Relaxed structures from a DFT study of interstitial H in amorphous In-Ga-Zn oxide (In:Ga:Zn = 5:1:3)

They can include metastable forms and reference structures, such as a clean host or a free molecule. Learned potentials proposed many of the starting structures, and made any amorphous part.

A periodic cell (Ga8HIn40O96Zn24, charge +1), relaxed in HSE06:
169
Lattice="12.8931 0 0 0 12.8931 0 0 0 12.8931" pbc="T T T"
In 5.425 10.089 0.016
O 3.959 3.932 0.08
In 6.371 6.896 0.292
O 11.484 1.45 0.358
O 1.45 2.617 0.516
Zn 0.207 4.163 0.589
O 8.897 12.556 0.612
O 4.195 6.662 0.721
O 4.633 11.822 0.761
O 1.908 12.316 0.797
O 6.076 1.871 1.012
Zn 2.825 5.283 1.02
O 8.26 7.316 1.084
O 0.079 9.205 1.08
Zn 8.024 1.389 1.207
O 6.988 4.859 1.237
In 3.343 2.34 1.327
O 9.396 2.826 1.281
In 9.163 4.994 1.297
O 0.995 5.757 1.398
O 5.529 8.712 1.631
O 6.997 10.818 1.57
Zn 0.903 7.621 1.723
H 6.558 11.672 1.67
O 10.559 6.394 1.987
O 9.899 9.437 1.976
In 8.965 11.346 2.302
In 11.142 1.89 2.417
O 12.217 3.778 2.405
Ga 4.252 7.593 2.375
In 3.472 12.07 2.397
Zn 11.781 9.523 2.56
O 2.71 3.833 2.748
O 2.5 7.897 2.824
O 3.832 1.117 2.887
O 7.426 0.841 3.081
Zn 5.697 1.651 3.055
In 9.139 7.587 3.082
O 0.171 1.218 3.204
In 12.068 5.759 3.243
In 6.69 4.967 3.303
O 5.044 6.186 3.297
O 10.078 12.869 3.277
O 12.521 7.835 3.434
In 6.253 9.747 3.365
O 8.681 5.322 3.471
In 0.942 3.187 3.643
O 2.231 11.192 3.79
O 5.536 3.389 3.936
O 5.1 11.506 3.867
Zn 3.838 4.488 4.125
O 11.961 10.758 4.136
O 10.215 2.429 4.234
O 7.378 8.124 4.199
O 4.608 8.647 4.16
Zn 2.782 9.38 4.223
O 8.047 10.793 4.158
Ga 8.694 1.375 4.261
In 0.503 12.432 4.381
O 0.898 5.328 4.49
Zn 2.003 6.871 4.505
O 10.097 8.227 4.947
In 9.43 4.184 5.083
O 11.203 5.23 5.148
Ga 5.261 7.105 5.069
In 10.339 11.919 5.161
Zn 6.787 12.109 5.202
In 12.237 8.747 5.302
O 7.854 2.829 5.385
O 3.624 6.17 5.407
In 3.708 12.025 5.433
O 6.487 5.588 5.473
O 1.51 8.531 5.455
O 8.524 0.176 5.679
O 2.023 0.259 5.673
O 0.762 2.968 5.749
In 8.338 9.289 5.76
O 11.998 0.033 6.006
O 3.706 3.52 5.977
In 5.92 3.571 6.08
O 5.298 0.211 6.174
Zn 10.198 6.749 6.293
Zn 2.448 2.045 6.359
In 0.123 5.198 6.483
O 3.652 10.248 6.524
In 12.115 2.05 6.739
O 5.721 7.927 6.709
O 6.786 10.611 6.694
O 9.591 10.753 6.725
Ga 3.482 5.132 6.945
O 9.062 5.239 6.93
O 12.043 7.126 6.907
O 12.61 10.078 6.882
Zn 8.252 1.63 7.015
Ga 5.272 9.645 7.227
In 7.208 6.411 7.276
In 1.75 9.508 7.26
O 10.157 2.189 7.412
O 8.658 7.991 7.426
O 1.891 5.609 7.634
O 6.379 2.329 7.671
O 5.152 5.017 7.742
Zn 12.771 12.047 7.668
Ga 5.07 1.003 7.816
Zn 10.953 10.148 7.921
Zn 8.092 11.608 7.942
O 3.296 1.432 8.044
O 12.178 3.98 8.004
O 0.118 1.192 8.451
In 10.029 4.032 8.521
O 1.523 11.305 8.502
O 8.405 0.54 8.681
Zn 11.58 7.266 8.777
O 2.183 8.412 8.922
O 5.03 9.779 9.074
O 11.338 11.773 9.057
In 2.02 0.323 9.212
In 10.453 0.754 9.221
O 6.896 6.761 9.291
O 5.741 0.378 9.385
O 8.091 3.939 9.425
O 10.802 8.94 9.372
In 8.724 8.653 9.456
O 8.043 10.591 9.608
O 10.304 5.823 9.666
In 2.014 6.286 9.688
In 7.066 2.061 9.781
In 5.411 5.116 9.795
In 0.142 3.155 9.888
Zn 5.445 8.059 9.861
Zn 5.397 11.494 9.931
O 10.88 2.64 10.111
O 2.028 4.147 10.063
O 12.82 6.586 10.051
In 2.42 10.02 10.143
O 4.06 6.632 10.176
O 3.321 11.911 10.378
O 5.231 3.184 10.548
In 8.36 5.68 10.666
Zn 11.547 10.581 10.668
O 1.405 1.541 10.825
O 0.394 9.629 11.03
O 9.767 0.368 11.155
In 3.168 2.899 11.218
Ga 11.317 5.639 11.28
O 8.611 7.705 11.258
In 8.438 11.658 11.402
Ga 0.174 7.834 11.459
O 6.503 5.428 11.635
O 12.386 4.215 11.693
O 6.354 11.702 11.707
O 7.725 2.276 11.785
O 1.813 7.126 11.763
O 5.59 8.381 11.802
In 9.898 2.535 12.018
Zn 3.593 7.709 12.039
O 10.028 10.359 11.977
O 9.702 4.799 12.133
O 11.461 7.286 12.201
O 3.048 9.824 12.202
O 12.529 11.982 12.172
Zn 3.268 12.316 12.23
O 3.877 1.269 12.355
In 6.129 3.567 12.619
Zn 5.672 0.432 12.667
In 0.566 0.911 12.726
Zn 10.744 12.515 12.734
In 9.785 8.416 12.872
In 1.039 10.558 12.891

A periodic cell (Ga8HIn40O96Zn24, charge +1), relaxed in r2SCAN:
169
Lattice="12.8931 0 0 0 12.8931 0 0 0 12.8931" pbc="T T T"
O 3.871 4.071 0.079
In 5.675 10.215 0.14
In 9.874 8.464 0.169
O 11.475 1.381 0.402
O 1.437 2.592 0.53
In 6.313 6.744 0.534
Zn 2.683 5.57 0.566
O 4.742 11.994 0.644
O 8.821 12.569 0.601
Zn 0.205 4.115 0.674
O 4.189 6.93 0.705
O 1.973 12.259 0.78
O 6.032 1.939 1.07
O 8.263 7.25 1.133
O 0.076 9.18 1.072
Zn 7.968 1.388 1.262
O 9.382 2.796 1.323
O 6.989 4.759 1.253
In 3.345 2.361 1.364
In 9.181 4.975 1.361
O 0.968 5.748 1.433
O 7.209 10.171 1.561
Zn 0.858 7.61 1.81
O 4.521 9.606 1.838
O 10.568 6.417 2.011
O 9.954 9.422 2.08
In 8.812 11.312 2.263
In 3.635 11.828 2.342
O 12.159 3.753 2.444
Ga 4.16 7.858 2.379
In 11.094 1.825 2.456
Zn 11.827 9.56 2.594
O 3.8 0.972 2.85
O 2.644 3.678 2.857
O 2.428 7.845 2.93
O 5.504 6.649 2.959
O 7.394 0.863 3.118
Zn 5.617 1.539 3.089
In 9.095 7.587 3.144
O 0.118 1.169 3.237
In 6.635 4.926 3.308
In 12.067 5.75 3.281
O 10.008 12.859 3.258
In 6.196 9.847 3.367
O 8.655 5.312 3.494
O 12.496 7.837 3.459
In 0.87 3.117 3.697
O 5.457 3.363 3.935
O 2.286 11.207 3.854
O 5.198 11.617 3.99
Zn 3.718 4.299 4.22
O 11.978 10.742 4.169
O 8.095 10.84 4.23
Ga 8.681 1.359 4.295
O 10.238 2.394 4.332
O 7.297 8.172 4.302
O 4.583 8.717 4.264
Zn 2.737 9.377 4.296
In 0.511 12.403 4.42
O 0.903 5.309 4.531
Zn 2.074 6.8 4.556
Ga 5.49 7.219 4.941
O 10.065 8.222 4.982
In 9.415 4.182 5.12
In 10.269 11.861 5.126
O 11.189 5.24 5.194
O 3.817 6.087 5.198
In 12.218 8.713 5.335
Zn 6.747 12.155 5.271
O 7.831 2.824 5.389
O 6.506 5.58 5.43
In 3.677 12.085 5.444
O 1.504 8.453 5.507
O 8.487 0.185 5.74
O 1.959 0.285 5.785
O 0.729 2.979 5.826
In 8.303 9.327 5.803
O 11.929 0.003 6.012
O 3.724 3.531 6.108
In 5.932 3.554 6.074
O 5.238 0.317 6.218
Zn 10.165 6.756 6.349
Zn 2.401 2.082 6.452
In 0.135 5.206 6.522
O 3.631 10.3 6.594
In 12.024 2.034 6.695
O 5.711 7.93 6.735
O 6.753 10.648 6.772
O 9.578 10.755 6.788
Ga 3.589 5.262 6.886
O 12.582 10.059 6.912
O 9.019 5.236 6.973
O 12.024 7.12 6.963
Zn 8.23 1.632 7.064
In 7.148 6.395 7.323
In 1.73 9.509 7.267
Ga 5.241 9.646 7.276
O 10.101 2.247 7.431
O 8.662 7.944 7.386
O 1.987 5.733 7.567
O 6.371 2.369 7.714
Zn 12.713 12.026 7.657
O 5.23 5.16 7.782
Ga 5.005 1.074 7.868
Zn 10.934 10.13 7.974
Zn 8.087 11.639 7.98
O 3.234 1.523 8.144
O 12.164 4.035 8.063
O 12.842 1.169 8.481
O 1.475 11.315 8.517
In 10.006 4.075 8.56
O 8.434 0.544 8.744
Zn 11.62 7.274 8.836
O 2.176 8.404 8.934
O 11.333 11.721 9.114
In 1.927 0.349 9.232
In 10.532 0.77 9.244
O 4.979 9.804 9.153
O 5.715 0.424 9.407
O 8.032 3.992 9.447
O 6.996 6.916 9.386
In 8.701 8.62 9.372
O 10.771 8.906 9.425
O 8.051 10.554 9.616
O 10.26 5.891 9.75
In 2.048 6.335 9.665
In 7.061 2.073 9.801
In 0.102 3.217 9.929
In 5.387 5.199 9.859
O 2.023 4.218 10.038
Zn 5.521 8.178 10.05
Zn 5.382 11.545 9.962
O 12.853 6.574 10.104
In 2.464 10.075 10.085
O 10.829 2.707 10.15
O 4.098 6.781 10.29
O 3.304 11.998 10.372
O 5.208 3.247 10.549
In 8.341 5.65 10.735
Zn 11.595 10.55 10.72
O 1.336 1.599 10.828
O 0.421 9.548 11.05
O 9.847 0.375 11.19
In 3.122 2.943 11.216
Ga 11.293 5.625 11.354
O 8.576 7.845 11.373
In 8.489 11.672 11.38
Ga 0.212 7.773 11.56
H 7.653 8.123 11.643
O 6.431 11.786 11.649
O 6.483 5.473 11.69
O 7.689 2.251 11.813
O 12.391 4.227 11.767
O 1.843 6.977 11.914
Zn 3.565 7.9 12.028
O 6.012 8.441 11.977
In 9.888 2.469 12.073
O 3.083 9.795 12.086
O 10.088 10.386 12.066
O 9.681 4.8 12.181
O 11.435 7.29 12.228
O 12.554 11.94 12.166
Zn 3.33 12.412 12.221
O 3.912 1.382 12.339
In 6.064 3.555 12.613
Zn 5.768 0.516 12.654
In 0.575 0.866 12.762
Zn 10.75 12.436 12.789
In 1.103 10.521 12.878

A periodic cell (Ga8HIn40O96Zn24, charge +1), relaxed in HSE06:
169
Lattice="12.8931 0 0 0 12.8931 0 0 0 12.8931" pbc="T T T"
In 1.06 10.533 0.012
O 3.876 4.05 0.089
In 9.845 8.472 0.151
In 5.716 10.212 0.16
O 11.474 1.398 0.402
O 1.413 2.59 0.523
Zn 2.705 5.582 0.538
In 6.326 6.745 0.482
O 4.72 11.957 0.628
O 8.829 12.552 0.613
Zn 0.201 4.128 0.692
O 4.22 6.931 0.701
O 1.946 12.267 0.772
O 6.077 1.929 1.03
O 8.257 7.257 1.119
O 0.091 9.175 1.104
O 6.972 4.781 1.245
Zn 7.995 1.379 1.266
O 9.388 2.81 1.29
In 3.297 2.37 1.36
In 9.163 4.974 1.358
O 1.002 5.745 1.418
O 7.221 10.178 1.577
Zn 0.861 7.593 1.838
O 4.557 9.579 1.831
O 10.546 6.388 2.045
O 9.953 9.41 2.068
In 8.82 11.305 2.276
In 3.644 11.847 2.34
In 11.096 1.839 2.448
Ga 4.173 7.848 2.381
O 12.163 3.765 2.468
Zn 11.819 9.54 2.612
O 3.828 0.983 2.791
O 2.627 3.632 2.904
O 2.446 7.836 2.937
Zn 5.63 1.582 3.048
O 5.468 6.633 3.009
O 7.396 0.878 3.114
In 9.089 7.589 3.134
O 0.098 1.18 3.257
In 6.625 4.948 3.303
In 12.035 5.743 3.325
O 10.015 12.843 3.258
In 6.197 9.843 3.371
O 8.634 5.302 3.491
O 12.495 7.817 3.483
In 0.848 3.12 3.725
O 2.295 11.213 3.827
O 5.476 3.381 3.937
O 5.184 11.612 3.975
Zn 3.726 4.289 4.231
O 11.998 10.746 4.176
O 8.069 10.836 4.217
Ga 8.673 1.359 4.292
O 10.19 2.418 4.269
O 7.314 8.173 4.283
O 4.592 8.727 4.27
Zn 2.739 9.379 4.272
In 0.527 12.41 4.407
O 0.88 5.316 4.56
Zn 2.065 6.804 4.57
Ga 5.463 7.212 4.951
O 10.076 8.214 4.971
In 9.397 4.183 5.114
In 10.303 11.887 5.125
O 11.178 5.21 5.216
O 3.799 6.08 5.218
In 12.229 8.712 5.348
Zn 6.756 12.143 5.269
O 7.836 2.822 5.414
O 6.498 5.577 5.445
In 3.692 12.064 5.442
O 1.512 8.475 5.511
O 8.507 0.185 5.729
O 1.995 0.287 5.732
O 0.735 2.974 5.843
In 8.32 9.328 5.779
O 11.957 0.011 6.006
O 3.748 3.527 6.119
In 5.946 3.563 6.079
O 5.244 0.277 6.236
Zn 10.166 6.751 6.34
Zn 2.426 2.07 6.439
In 0.137 5.201 6.547
O 3.643 10.302 6.602
In 12.07 2.018 6.745
O 5.711 7.926 6.728
O 9.598 10.753 6.746
O 6.777 10.633 6.754
Ga 3.591 5.251 6.899
O 12.598 10.042 6.923
O 9.021 5.236 6.973
O 12.024 7.104 6.962
Zn 8.255 1.635 7.057
In 7.149 6.405 7.315
In 1.753 9.515 7.269
Ga 5.262 9.647 7.268
O 10.143 2.244 7.434
O 8.648 7.957 7.376
O 1.993 5.716 7.593
O 6.36 2.367 7.709
Zn 12.708 12.02 7.67
O 5.225 5.167 7.798
Ga 5.014 1.062 7.869
Zn 10.934 10.131 7.959
Zn 8.112 11.633 7.965
O 3.239 1.494 8.135
O 12.191 4.027 8.093
O 12.86 1.127 8.489
O 1.474 11.321 8.519
In 10.029 4.067 8.551
O 8.444 0.555 8.727
Zn 11.624 7.271 8.84
O 2.17 8.429 8.946
O 5.044 9.807 9.132
O 11.309 11.724 9.109
In 1.932 0.354 9.234
In 10.523 0.769 9.257
O 5.723 0.432 9.415
O 8.074 3.969 9.427
O 7.001 6.902 9.373
In 8.696 8.625 9.357
O 10.755 8.899 9.4
O 8.097 10.563 9.606
In 2.047 6.35 9.678
In 7.064 2.081 9.782
O 10.269 5.873 9.75
In 5.367 5.211 9.861
In 0.109 3.251 9.976
Zn 5.515 8.178 10.038
Zn 5.357 11.55 9.969
O 2.025 4.233 10.087
O 12.86 6.591 10.113
In 2.367 10.092 10.112
O 10.852 2.69 10.159
O 4.092 6.788 10.294
O 3.281 11.983 10.37
O 5.203 3.266 10.552
In 8.34 5.63 10.698
Zn 11.554 10.544 10.715
O 1.336 1.609 10.822
O 0.376 9.556 11.073
O 9.821 0.376 11.189
In 3.135 2.939 11.221
O 8.564 7.839 11.346
Ga 11.267 5.639 11.371
In 8.484 11.668 11.376
Ga 0.204 7.775 11.571
H 7.646 8.116 11.608
O 6.494 5.462 11.668
O 6.436 11.768 11.656
O 7.702 2.289 11.772
O 12.369 4.251 11.781
O 1.845 7 11.907
O 6.007 8.453 11.972
In 9.876 2.484 12.058
Zn 3.555 7.935 12.052
O 3.005 9.809 12.09
O 10.056 10.373 12.056
O 9.658 4.822 12.179
O 11.422 7.301 12.237
O 12.533 11.951 12.182
Zn 3.306 12.396 12.223
O 3.89 1.374 12.346
In 6.079 3.551 12.603
Zn 5.735 0.499 12.658
In 0.562 0.871 12.749
Zn 10.735 12.464 12.792

A periodic cell (Ga8HIn40O96Zn24, charge +1), relaxed in r2SCAN:
169
Lattice="12.8931 0 0 0 12.8931 0 0 0 12.8931" pbc="T T T"
O 3.859 4.039 0.024
In 9.786 8.418 0.013
In 5.631 10.226 0.127
O 11.462 1.365 0.332
In 6.384 6.791 0.395
O 1.431 2.572 0.462
Zn 2.677 5.55 0.515
Zn 0.196 4.079 0.647
O 8.787 12.528 0.563
O 4.736 12.01 0.657
O 4.198 6.838 0.764
O 1.957 12.266 0.769
O 5.981 1.952 1.033
O 8.32 7.187 1.083
O 0.123 9.172 1.085
Zn 7.931 1.355 1.197
O 6.984 4.743 1.245
In 3.332 2.341 1.304
O 9.346 2.756 1.252
In 9.167 4.939 1.339
O 0.957 5.715 1.398
O 7.194 10.119 1.508
Zn 0.855 7.569 1.768
O 4.497 9.626 1.873
O 10.604 6.328 1.984
O 9.972 9.373 1.982
In 8.828 11.238 2.199
Ga 4.171 7.86 2.331
In 3.599 11.849 2.332
In 11.058 1.768 2.377
O 12.155 3.687 2.406
Zn 11.824 9.529 2.548
O 5.836 6.837 2.727
O 3.767 0.99 2.845
O 2.578 3.64 2.795
O 2.441 7.807 2.903
Zn 5.576 1.596 3.049
O 7.32 0.843 3.052
In 9.206 7.566 3.078
O 10.003 12.795 3.149
O 0.086 1.092 3.181
In 6.686 4.912 3.311
In 12.079 5.678 3.255
H 6.502 7.398 3.277
In 6.196 9.872 3.343
O 12.506 7.785 3.447
O 8.684 5.31 3.519
In 0.836 3.02 3.665
O 2.274 11.182 3.839
O 5.387 3.438 3.891
O 5.161 11.579 3.988
O 7.385 8.216 4.129
O 11.954 10.71 4.134
Ga 8.572 1.417 4.211
O 10.135 2.383 4.16
Zn 3.604 4.216 4.201
O 4.594 8.582 4.238
Zn 2.73 9.351 4.232
O 8.076 10.869 4.193
In 0.467 12.355 4.399
O 0.896 5.232 4.515
Zn 1.944 6.795 4.503
O 10.075 8.239 4.966
In 10.224 11.913 5.052
O 7.718 2.906 5.246
In 9.458 4.117 5.174
O 11.194 5.234 5.183
O 3.659 6.018 5.217
Zn 6.719 12.179 5.237
Ga 5.147 7.173 5.271
In 12.22 8.72 5.301
O 6.379 5.714 5.373
In 3.646 12.062 5.435
O 1.515 8.456 5.48
O 8.445 0.248 5.667
In 8.32 9.356 5.75
O 1.894 0.196 5.811
O 0.699 2.904 5.791
O 11.874 0.02 5.977
O 3.653 3.446 6.065
In 5.873 3.601 6.052
O 5.201 0.337 6.154
Zn 10.167 6.777 6.313
Zn 2.343 1.996 6.443
In 0.089 5.187 6.5
O 3.641 10.286 6.581
In 11.962 2.041 6.7
O 6.756 10.676 6.741
O 9.584 10.804 6.724
Ga 3.463 5.118 6.912
O 8.97 5.334 6.93
O 12.019 7.125 6.941
O 5.627 7.96 6.865
O 12.603 10.072 6.865
Zn 8.241 1.713 6.977
O 9.997 2.665 6.972
In 7.18 6.45 7.289
In 1.734 9.498 7.256
Ga 5.253 9.727 7.327
O 8.608 8.054 7.404
O 1.909 5.7 7.567
Zn 12.719 12.011 7.601
O 6.386 2.378 7.655
O 5.16 5.085 7.684
Ga 5.028 1.069 7.821
Zn 10.921 10.11 7.895
Zn 8.137 11.707 7.939
O 12.174 3.989 8.045
O 3.245 1.479 8.126
O 12.753 1.115 8.453
In 9.98 4.101 8.525
O 1.475 11.295 8.515
O 8.608 0.653 8.615
Zn 11.638 7.249 8.834
O 2.209 8.398 8.911
O 11.371 11.644 9.088
In 1.934 0.311 9.222
O 4.989 9.808 9.182
O 5.857 0.367 9.279
In 10.633 0.667 9.324
O 6.908 6.827 9.329
O 8.022 4.027 9.428
In 8.715 8.672 9.441
O 10.807 8.907 9.361
O 8.084 10.637 9.57
In 7.1 2.089 9.748
O 10.325 5.847 9.707
In 2.079 6.327 9.662
In 5.435 5.156 9.776
In 0.097 3.234 9.907
O 2.025 4.196 9.999
Zn 5.521 8.124 10.013
Zn 5.381 11.559 9.955
O 10.796 2.668 10.05
O 0.005 6.562 10.093
In 2.479 10.053 10.087
O 4.107 6.699 10.221
O 3.337 11.989 10.344
O 5.222 3.21 10.488
In 8.359 5.729 10.714
Zn 11.594 10.452 10.67
O 1.309 1.583 10.765
O 0.432 9.513 11.037
O 9.815 0.361 11.191
In 3.135 2.924 11.157
O 8.628 7.755 11.272
Ga 11.286 5.611 11.353
In 8.459 11.653 11.392
Ga 0.246 7.741 11.56
O 6.398 11.783 11.642
O 12.365 4.185 11.738
O 6.484 5.441 11.653
O 7.662 2.21 11.779
O 1.905 6.994 11.917
In 9.866 2.478 12.019
O 5.674 8.426 11.983
O 10.083 10.378 12.013
O 9.68 4.765 12.146
Zn 3.633 7.91 12.066
O 3.047 9.837 12.108
O 12.549 11.927 12.122
O 11.48 7.255 12.238
Zn 3.317 12.36 12.211
O 3.884 1.345 12.278
Zn 5.738 0.527 12.615
In 6.064 3.567 12.582
In 0.565 0.849 12.715
Zn 10.745 12.405 12.755
In 1.086 10.521 12.859

A periodic cell (Ga8HIn40O96Zn24, charge +1), relaxed in HSE06:
169
Lattice="12.8931 0 0 0 12.8931 0 0 0 12.8931" pbc="T T T"
O 3.861 4.019 0.039
In 5.67 10.223 0.144
O 11.461 1.385 0.336
O 1.408 2.574 0.443
In 6.38 6.782 0.378
Zn 2.688 5.564 0.489
O 4.714 11.975 0.638
O 8.791 12.512 0.568
Zn 0.184 4.087 0.665
O 4.21 6.844 0.764
O 1.932 12.276 0.76
O 6.03 1.936 0.99
O 8.31 7.192 1.065
O 0.141 9.169 1.116
Zn 7.959 1.347 1.203
O 9.355 2.767 1.23
O 6.974 4.75 1.246
In 3.28 2.343 1.296
In 9.15 4.935 1.339
O 0.977 5.711 1.389
O 7.204 10.131 1.525
Zn 0.865 7.557 1.796
O 4.526 9.611 1.873
O 10.583 6.304 2.012
O 9.973 9.359 1.968
In 8.844 11.227 2.203
Ga 4.186 7.857 2.336
In 3.607 11.86 2.326
In 11.054 1.767 2.38
O 12.151 3.692 2.432
Zn 11.819 9.511 2.562
O 5.844 6.842 2.731
O 3.795 0.994 2.784
O 2.556 3.588 2.835
O 2.462 7.793 2.914
Zn 5.587 1.633 2.999
O 7.327 0.867 3.054
In 9.201 7.571 3.062
O 10.047 12.755 3.122
O 0.07 1.101 3.201
In 6.68 4.935 3.312
In 12.059 5.673 3.283
H 6.503 7.405 3.272
In 6.202 9.873 3.347
O 8.669 5.298 3.522
O 12.509 7.765 3.469
In 0.808 3.021 3.692
O 2.289 11.183 3.815
O 5.41 3.453 3.897
O 5.155 11.572 3.978
O 10.091 2.393 4.125
O 7.407 8.226 4.112
O 11.982 10.704 4.143
Ga 8.531 1.454 4.238
Zn 3.614 4.192 4.204
O 4.61 8.573 4.241
Zn 2.737 9.348 4.215
O 8.071 10.871 4.182
In 0.477 12.355 4.384
O 0.877 5.237 4.54
Zn 1.941 6.793 4.517
O 10.087 8.235 4.954
In 10.244 11.942 5.037
In 9.455 4.119 5.176
O 11.192 5.213 5.195
O 3.655 6.007 5.225
Zn 6.728 12.164 5.243
O 7.719 2.919 5.286
Ga 5.133 7.167 5.286
In 12.236 8.722 5.307
O 6.373 5.719 5.387
In 3.659 12.041 5.433
O 1.528 8.471 5.485
O 8.456 0.255 5.66
In 8.344 9.361 5.729
O 1.923 0.192 5.759
O 0.696 2.896 5.806
O 11.889 0.026 5.963
O 3.667 3.436 6.068
In 5.878 3.618 6.07
O 5.203 0.292 6.181
Zn 10.177 6.77 6.292
Zn 2.355 1.98 6.429
In 0.089 5.182 6.519
O 3.657 10.286 6.588
In 11.98 2.029 6.726
O 6.782 10.66 6.722
O 9.608 10.807 6.685
Ga 3.46 5.103 6.912
O 8.974 5.345 6.928
O 12.022 7.112 6.937
O 5.627 7.954 6.865
O 12.623 10.056 6.871
Zn 8.263 1.717 6.987
O 10.029 2.678 6.961
In 7.193 6.468 7.283
In 1.757 9.508 7.254
Ga 5.278 9.726 7.323
O 8.592 8.076 7.403
O 1.914 5.682 7.583
Zn 12.705 12.006 7.605
O 6.377 2.37 7.652
O 5.146 5.071 7.69
Ga 5.03 1.057 7.828
Zn 10.93 10.109 7.878
Zn 8.175 11.697 7.927
O 3.241 1.453 8.116
O 12.195 3.983 8.068
O 12.739 1.077 8.449
In 10.001 4.095 8.523
O 1.468 11.308 8.512
O 8.628 0.658 8.61
Zn 11.642 7.241 8.835
O 2.205 8.428 8.921
O 11.348 11.641 9.087
In 1.931 0.317 9.222
O 5.063 9.813 9.166
O 5.85 0.386 9.303
In 10.637 0.663 9.344
O 6.893 6.795 9.316
O 10.801 8.9 9.336
O 8.058 4.011 9.411
In 8.724 8.686 9.433
O 8.13 10.648 9.565
In 7.097 2.102 9.736
O 10.334 5.831 9.709
In 2.082 6.342 9.665
In 5.416 5.169 9.775
In 0.102 3.272 9.945
O 2.028 4.211 10.043
Zn 5.51 8.123 10.012
Zn 5.363 11.565 9.963
O 10.816 2.659 10.06
O 0.022 6.582 10.09
In 2.379 10.072 10.111
O 4.098 6.701 10.21
O 3.309 11.974 10.338
O 5.215 3.232 10.492
O 1.297 1.591 10.749
In 8.35 5.717 10.687
Zn 11.55 10.44 10.664
O 0.389 9.522 11.061
O 9.801 0.365 11.194
In 3.143 2.926 11.167
O 8.629 7.738 11.236
Ga 11.253 5.62 11.371
In 8.459 11.657 11.388
O 6.488 5.436 11.646
Ga 0.24 7.74 11.563
O 6.406 11.765 11.648
O 7.679 2.249 11.739
O 12.348 4.212 11.749
O 1.906 7.016 11.913
In 9.855 2.493 12.007
O 5.663 8.437 11.993
O 10.047 10.357 12.001
O 9.656 4.781 12.146
Zn 3.618 7.956 12.096
O 2.976 9.857 12.108
O 12.527 11.938 12.144
O 11.468 7.265 12.236
Zn 3.293 12.342 12.209
O 3.859 1.338 12.279
Zn 5.705 0.509 12.614
In 6.077 3.563 12.575
In 0.549 0.856 12.701
Zn 10.73 12.435 12.766
In 9.76 8.414 12.885
In 1.042 10.534 12.886
